Relaxed surfaces of Ta2CoB2 (Immm)

Miller indices refer to the conventional cell with roughly a = 3.2 Å, b = 4.5 Å, c = 7.4 Å. A slab's termination, or an adsorbate's site, needn't be the most stable one. Unless it was free, the lattice is the bulk crystal's, which may come from another functional.

A (011) slab (12 B, 6 Co and 12 Ta atoms), relaxed in r2SCAN:
30
Lattice="4.6001 0 0 -2.3229 6.0674 0 0 0 25.0741" pbc="T T F"
Ta 0.488 1.542 7.549
Ta 1.626 4.575 7.549
B 2.983 0.602 7.635
B -0.478 3.636 7.635
Co 2.804 2.401 8.519
Co -0.658 5.435 8.519
Ta 3.915 0.252 9.798
B 1.522 1.153 9.773
Ta 0.453 3.286 9.798
B 2.661 4.186 9.773
B 0.581 1.508 11.389
Ta 2.802 2.403 11.381
B 1.72 4.541 11.389
Ta -0.66 5.437 11.381
Co 3.906 0.257 12.537
Co 0.444 3.29 12.537
Ta 1.548 1.144 13.693
B 3.769 2.039 13.685
Ta 2.687 4.177 13.693
B 0.307 5.073 13.685
Ta 3.897 0.261 15.276
B 2.828 2.394 15.301
Ta 0.435 3.295 15.276
B -0.634 5.428 15.301
Co 1.546 1.146 16.555
Co 2.685 4.18 16.555
B 1.367 2.945 17.439
B -2.095 5.979 17.439
Ta -0.738 2.005 17.525
Ta 0.401 5.039 17.525

A (112) slab (20 B, 10 Co and 20 Ta atoms), relaxed in r2SCAN:
50
Lattice="6.4968 0 0 -1.701 7.8576 0 0 0 24.341" pbc="T T F"
B 5.95 0.982 7.558
B 1.851 4.911 7.558
Ta 3.58 1.006 7.791
Ta -0.519 4.935 7.791
Co 3.596 3.854 7.904
Co -0.502 7.783 7.904
B 5.323 2.566 8.067
Ta 1.197 2.669 8.075
B 1.224 6.494 8.067
Ta 3.595 6.597 8.075
B 1.91 0.99 9.615
B 4.308 4.919 9.615
Ta 6.036 0.932 9.898
Ta 1.937 4.861 9.898
Co -0.476 3.698 9.983
Co 1.922 7.627 9.983
Ta 3.653 2.556 10.175
Ta -0.446 6.485 10.175
B 1.262 2.505 10.437
B 3.66 6.434 10.437
B 4.346 0.849 11.75
B 0.247 4.778 11.75
Ta 1.966 0.803 11.977
Ta 4.364 4.732 11.977
Co 1.966 3.575 12.17
Co 4.364 7.504 12.17
Ta -0.432 2.418 12.364
Ta 1.966 6.347 12.364
B 3.685 2.372 12.591
B -0.414 6.301 12.591
B 0.273 0.716 13.904
B 2.671 4.645 13.904
Ta 4.378 0.666 14.166
Ta 0.279 4.594 14.166
Ta 1.995 2.29 14.443
Co 4.409 3.452 14.358
Ta 4.393 6.219 14.443
Co 0.31 7.381 14.358
B -0.376 2.231 14.726
B 2.022 6.16 14.726
Ta 0.337 0.553 16.266
B 2.709 0.656 16.274
Ta 2.735 4.482 16.266
B 5.107 4.585 16.274
Co 0.336 3.297 16.437
Co 2.734 7.225 16.437
Ta 4.451 2.215 16.55
Ta 0.352 6.144 16.55
B 2.081 2.24 16.783
B 4.479 6.169 16.783

A (010) slab (20 B, 10 Co and 20 Ta atoms), relaxed in r2SCAN with the first 20 atoms held:
50
Lattice="6.4806 0 0 -3.2329 7.2427 0 0 0 26.5556" pbc="T T F"
Ta 1.62 1.503 11.169
Ta 4.86 1.503 11.169
Co 0.004 3.621 11.169
Co 3.244 3.621 11.169
Ta -1.613 5.739 11.169
Ta 1.628 5.739 11.169
B 0 0 12.112
B 3.24 0 12.112
B -1.616 3.621 12.556
B 1.624 3.621 12.556
Co 1.62 0 13.5
Co 4.86 0 13.5
Ta 0.004 2.118 13.5
Ta 3.244 2.118 13.5
Ta 0.004 5.125 13.5
Ta 3.244 5.125 13.5
B -1.616 3.621 14.443
B 1.624 3.621 14.443
B 0 0 14.887
B 3.24 0 14.887
B -1.616 3.621 8.143
B 1.624 3.621 8.142
B 3.241 0 8.192
Ta 0.003 2.152 8.824
Ta 3.243 2.188 8.8
Ta 0.005 5.055 8.8
Ta 3.245 5.09 8.824
Co 4.994 0.001 8.895
Co -1.746 7.241 8.895
B -1.616 3.621 9.903
B 1.624 3.621 9.902
B 3.24 0 10.138
B 0 0 10.29
Ta 1.621 1.519 15.841
Ta 4.861 1.503 15.819
Co 0.023 3.623 15.84
Co 3.225 3.619 15.84
Ta -1.613 5.74 15.819
Ta 1.627 5.724 15.841
B 0 0 16.782
B 3.24 0 16.781
B -1.616 3.621 17.115
B 1.624 3.621 17.291
Co 1.62 0.044 18.095
Co 1.629 7.199 18.095
Ta -0.059 2.106 18.153
Ta 3.307 2.108 18.154
Ta -0.059 5.134 18.154
Ta 3.307 5.136 18.153
B -1.616 3.621 18.902

A (121) slab (12 B, 6 Co and 12 Ta atoms), relaxed in r2SCAN:
30
Lattice="4.6001 0 0 0.0397 6.4967 0 0 0 24.8148" pbc="T T F"
Ta 1.729 5.322 7.558
B 1.807 3.002 7.715
Co 0.612 1.231 7.899
B 3.983 5.917 8.012
Ta 4.104 3.61 8.231
Ta 2.813 1.214 9.173
B 3.025 5.324 9.49
Co 1.712 3.651 9.708
B 0.434 1.944 9.848
Ta 0.634 6.024 10.053
Ta 3.94 3.645 11.107
B 4.073 1.261 11.297
Co 2.851 6.064 11.488
B 1.573 4.349 11.688
Ta 1.716 1.949 11.855
Ta 0.475 6.07 12.96
B 0.619 3.669 13.127
Co 3.941 1.955 13.327
B 2.679 0.26 13.518
Ta 2.852 4.373 13.708
Ta 1.558 1.994 14.762
B 1.758 6.075 14.968
Co 0.48 4.367 15.107
B 3.767 2.694 15.325
Ta 3.94 0.308 15.642
Ta 2.689 4.408 16.583
B 2.809 2.101 16.803
Co 1.54 0.29 16.916
B 0.385 5.016 17.099
Ta 0.463 2.696 17.257

A (031) slab (28 B, 14 Co and 28 Ta atoms), relaxed in r2SCAN:
70
Lattice="6.4806 0 0 1.6313 11.1114 0 0 0 24.9057" pbc="T T F"
Ta 1.626 6.161 7.583
Ta 4.866 6.161 7.583
B 3.24 0.359 7.949
B 6.48 0.359 7.949
Co 3.263 4.124 7.944
Co 6.503 4.124 7.944
Ta 1.621 1.93 8.315
Ta 4.861 1.93 8.315
B 3.249 7.649 8.272
B 6.489 7.649 8.272
Ta 3.25 10.151 8.889
Ta 6.49 10.151 8.889
B 1.619 4.353 9.243
B 4.86 4.353 9.243
Co 1.629 8.051 9.371
Co 4.87 8.051 9.371
B 3.241 0.707 9.666
B 6.481 0.707 9.666
Ta 3.242 5.982 9.939
Ta 6.483 5.982 9.939
Ta 3.243 3.047 10.473
Ta 6.483 3.047 10.473
B 3.247 8.357 10.781
B 6.488 8.357 10.781
Co 1.62 0.972 10.917
Co 4.861 0.972 10.917
B 1.627 4.693 11.109
B 4.867 4.693 11.109
Ta 1.629 10.017 11.356
Ta 4.869 10.017 11.356
Ta 1.626 7.1 12.027
Ta 4.866 7.1 12.027
B 3.24 1.242 12.284
B 6.48 1.242 12.284
Co 3.244 5.008 12.453
Co 6.484 5.008 12.453
B 3.248 8.774 12.622
B 6.488 8.774 12.622
Ta 1.622 2.916 12.879
Ta 4.863 2.916 12.879
Ta 1.619 -0.001 13.549
Ta 4.859 -0.001 13.549
B 1.621 5.323 13.797
B 4.861 5.323 13.797
Co 1.627 9.044 13.989
Co 4.868 9.044 13.989
B 3.241 1.659 14.125
B 6.481 1.659 14.125
Ta 3.245 6.969 14.433
Ta 6.485 6.969 14.433
Ta 3.246 4.034 14.967
Ta 6.486 4.034 14.967
B 3.247 9.309 15.239
B 6.488 9.309 15.239
Co 1.618 1.965 15.535
Co 4.859 1.965 15.535
B 1.628 5.663 15.663
B 4.869 5.663 15.663
Ta 1.629 10.976 16.017
Ta 4.869 10.976 16.017
B 3.239 2.367 16.634
B 6.479 2.367 16.634
Ta 1.627 8.086 16.591
Ta 4.867 8.086 16.591
Co 3.225 5.892 16.961
Co 6.466 5.892 16.961
B 3.248 9.657 16.956
B 6.489 9.657 16.956
Ta 1.622 3.855 17.323
Ta 4.862 3.855 17.323

A (013) slab (20 B, 10 Co and 20 Ta atoms), relaxed in r2SCAN:
50
Lattice="6.4806 0 0 -1.6164 7.8754 0 0 0 24.7516" pbc="T T F"
B -0.001 2.928 7.683
B 3.239 2.928 7.683
Ta 1.617 6.856 7.923
Ta 4.857 6.856 7.923
Co 1.617 4.117 8.02
Co 4.858 4.117 8.02
Ta 1.619 1.391 8.296
Ta 4.859 1.391 8.296
B -0.004 5.389 8.792
B 3.236 5.389 8.792
B -0.003 7.052 9.6
B 3.237 7.052 9.6
Ta -0.005 3.193 9.982
Ta 3.236 3.193 9.982
Co -0.006 0.414 10.178
Co 3.234 0.414 10.178
Ta 1.616 5.532 10.527
Ta 4.856 5.532 10.527
B 1.613 1.636 10.841
B 4.854 1.636 10.841
B 1.615 3.324 11.739
B 4.856 3.324 11.739
Ta -0.002 7.311 12.112
Ta 3.238 7.311 12.112
Co -0.004 4.545 12.376
Co 3.237 4.545 12.376
Ta -0.005 1.779 12.64
Ta 3.235 1.779 12.64
B 1.618 5.766 13.013
B 4.858 5.766 13.013
B 1.619 7.453 13.911
B 4.86 7.453 13.911
Ta 1.617 3.558 14.225
Ta 4.857 3.558 14.225
Co 1.615 0.8 14.574
Co 4.856 0.8 14.574
Ta -0.003 5.897 14.77
Ta 3.238 5.897 14.77
B -0.004 2.038 15.151
B 3.236 2.038 15.151
B -0.004 3.7 15.96
B 3.237 3.7 15.96
Ta 1.614 7.699 16.456
Ta 4.855 7.699 16.456
Co 1.615 4.972 16.731
Co 4.856 4.972 16.731
Ta 1.616 2.234 16.829
Ta 4.857 2.234 16.829
B -0.006 6.162 17.068
B 3.234 6.162 17.068
